Relaxed structures: CuHg2AlSe4

In CuHg2AlSe4, every Se atom was replaced by S or Te. Each began in the structure of CuHg2AlSe4, and the atoms and the lattice relaxed within its symmetry.

CuHg2AlSe4 (I-42m), relaxed in r2SCAN+SOC (our DFT code):
{"group": "I-42m", "cell": {"a": 5.824, "c": 11.873}, "sites": [["Al", "2b", 0, 0, 0.5], ["Cu", "2a", 0, 0, 0], ["Hg", "4d", 0, 0.5, 0.25], ["Se", "8i", 0.2488, 0.2488, 0.3918]]}

CuHg2AlSe4 (I-42m), relaxed in r2SCANh+SOC (our DFT code):
{"group": "I-42m", "cell": {"a": 5.831, "c": 11.786}, "sites": [["Al", "2b", 0, 0, 0.5], ["Cu", "2a", 0, 0, 0], ["Hg", "4d", 0, 0.5, 0.25], ["Se", "8i", 0.2475, 0.2475, 0.3911]]}

CuHg2AlS4 (I-42m), relaxed in PBEsol (our DFT code):
{"group": "I-42m", "cell": {"a": 5.497, "c": 11.332}, "sites": [["Al", "2b", 0, 0, 0.5], ["Cu", "2a", 0, 0, 0], ["Hg", "4d", 0, 0.5, 0.25], ["S", "8i", 0.2494, 0.2494, 0.3938]]}

CuHg2AlS4 (I-42m), relaxed in LDA (GPAW):
{"group": "I-42m", "cell": {"a": 5.452, "c": 11.239}, "sites": [["Al", "2b", 0, 0, 0.5], ["Cu", "2a", 0, 0, 0], ["Hg", "4d", 0, 0.5, 0.25], ["S", "8i", 0.25, 0.25, 0.3938]]}

CuHg2AlS4 (I-42m), relaxed in r2SCAN+SOC (our DFT code):
{"group": "I-42m", "cell": {"a": 5.534, "c": 11.372}, "sites": [["Al", "2b", 0, 0, 0.5], ["Cu", "2a", 0, 0, 0], ["Hg", "4d", 0, 0.5, 0.25], ["S", "8i", 0.2466, 0.2466, 0.3937]]}

CuHg2AlS4 (I-42m), relaxed in r2SCANh+SOC (our DFT code):
{"group": "I-42m", "cell": {"a": 5.547, "c": 11.285}, "sites": [["Al", "2b", 0, 0, 0.5], ["Cu", "2a", 0, 0, 0], ["Hg", "4d", 0, 0.5, 0.25], ["S", "8i", 0.2452, 0.2452, 0.3929]]}

CuHg2AlTe4 (I-42m), relaxed in PBEsol (our DFT code):
{"group": "I-42m", "cell": {"a": 6.216, "c": 12.595}, "sites": [["Al", "2b", 0, 0, 0.5], ["Cu", "2a", 0, 0, 0], ["Hg", "4d", 0, 0.5, 0.25], ["Te", "8i", 0.2442, 0.2442, 0.8885]]}

CuHg2AlTe4 (I-42m), relaxed in LDA (GPAW):
{"group": "I-42m", "cell": {"a": 6.149, "c": 12.435}, "sites": [["Al", "2b", 0, 0, 0.5], ["Cu", "2a", 0, 0, 0], ["Hg", "4d", 0, 0.5, 0.25], ["Te", "8i", 0.2433, 0.2433, 0.8883]]}

CuHg2AlTe4 (I-42m), relaxed in r2SCAN+SOC (our DFT code):
{"group": "I-42m", "cell": {"a": 6.261, "c": 12.666}, "sites": [["Al", "2b", 0, 0, 0.5], ["Cu", "2a", 0, 0, 0], ["Hg", "4d", 0, 0.5, 0.25], ["Te", "8i", 0.2463, 0.2463, 0.8883]]}

CuHg2AlTe4 (I-42m), relaxed in HSE06 (our DFT code):
{"group": "I-42m", "cell": {"a": 6.296, "c": 12.631}, "sites": [["Al", "2b", 0, 0, 0.5], ["Cu", "2a", 0, 0, 0], ["Hg", "4d", 0, 0.5, 0.25], ["Te", "8i", 0.2491, 0.2491, 0.8878]]}

CuHg2AlTe4 (I-42m), relaxed in r2SCANh+SOC (our DFT code):
{"group": "I-42m", "cell": {"a": 6.259, "c": 12.6}, "sites": [["Al", "2b", 0, 0, 0.5], ["Cu", "2a", 0, 0, 0], ["Hg", "4d", 0, 0.5, 0.25], ["Te", "8i", 0.2474, 0.2474, 0.8877]]}

CuHg2AlS4 (I-42m), held on the lattice of CuHg2AlSe4, relaxed in r2SCAN (our DFT code):
{"group": "I-42m", "cell": {"a": 5.828, "c": 11.924}, "sites": [["Al", "2b", 0, 0, 0.5], ["Cu", "2a", 0, 0, 0], ["Hg", "4d", 0, 0.5, 0.25], ["S", "8i", 0.2414, 0.2414, 0.3942]]}

CuHg2AlS4 (I-42m), held on the lattice of CuHg2AlSe4, relaxed in PBEsol (our DFT code):
{"group": "I-42m", "cell": {"a": 5.788, "c": 11.844}, "sites": [["Al", "2b", 0, 0, 0.5], ["Cu", "2a", 0, 0, 0], ["Hg", "4d", 0, 0.5, 0.25], ["S", "8i", 0.2456, 0.2456, 0.3939]]}

CuHg2AlS4 (I-42m), held on the lattice of CuHg2AlSe4, relaxed in LDA (GPAW):
{"group": "I-42m", "cell": {"a": 5.736, "c": 11.729}, "sites": [["Al", "2b", 0, 0, 0.5], ["Cu", "2a", 0, 0, 0], ["Hg", "4d", 0, 0.5, 0.25], ["S", "8i", 0.2468, 0.2468, 0.3938]]}

CuHg2AlS4 (I-42m), held on the lattice of CuHg2AlSe4, relaxed in r2SCAN+SOC (our DFT code):
{"group": "I-42m", "cell": {"a": 5.824, "c": 11.873}, "sites": [["Al", "2b", 0, 0, 0.5], ["Cu", "2a", 0, 0, 0], ["Hg", "4d", 0, 0.5, 0.25], ["S", "8i", 0.2415, 0.2415, 0.3935]]}

CuHg2AlS4 (I-42m), held on the lattice of CuHg2AlSe4, relaxed in HSE06 (our DFT code):
{"group": "I-42m", "cell": {"a": 5.878, "c": 11.799}, "sites": [["Al", "2b", 0, 0, 0.5], ["Cu", "2a", 0, 0, 0], ["Hg", "4d", 0, 0.5, 0.25], ["S", "8i", 0.2361, 0.2361, 0.3909]]}

CuHg2AlS4 (I-42m), held on the lattice of CuHg2AlSe4, relaxed in r2SCANh+SOC (our DFT code):
{"group": "I-42m", "cell": {"a": 5.831, "c": 11.786}, "sites": [["Al", "2b", 0, 0, 0.5], ["Cu", "2a", 0, 0, 0], ["Hg", "4d", 0, 0.5, 0.25], ["S", "8i", 0.2392, 0.2392, 0.392]]}
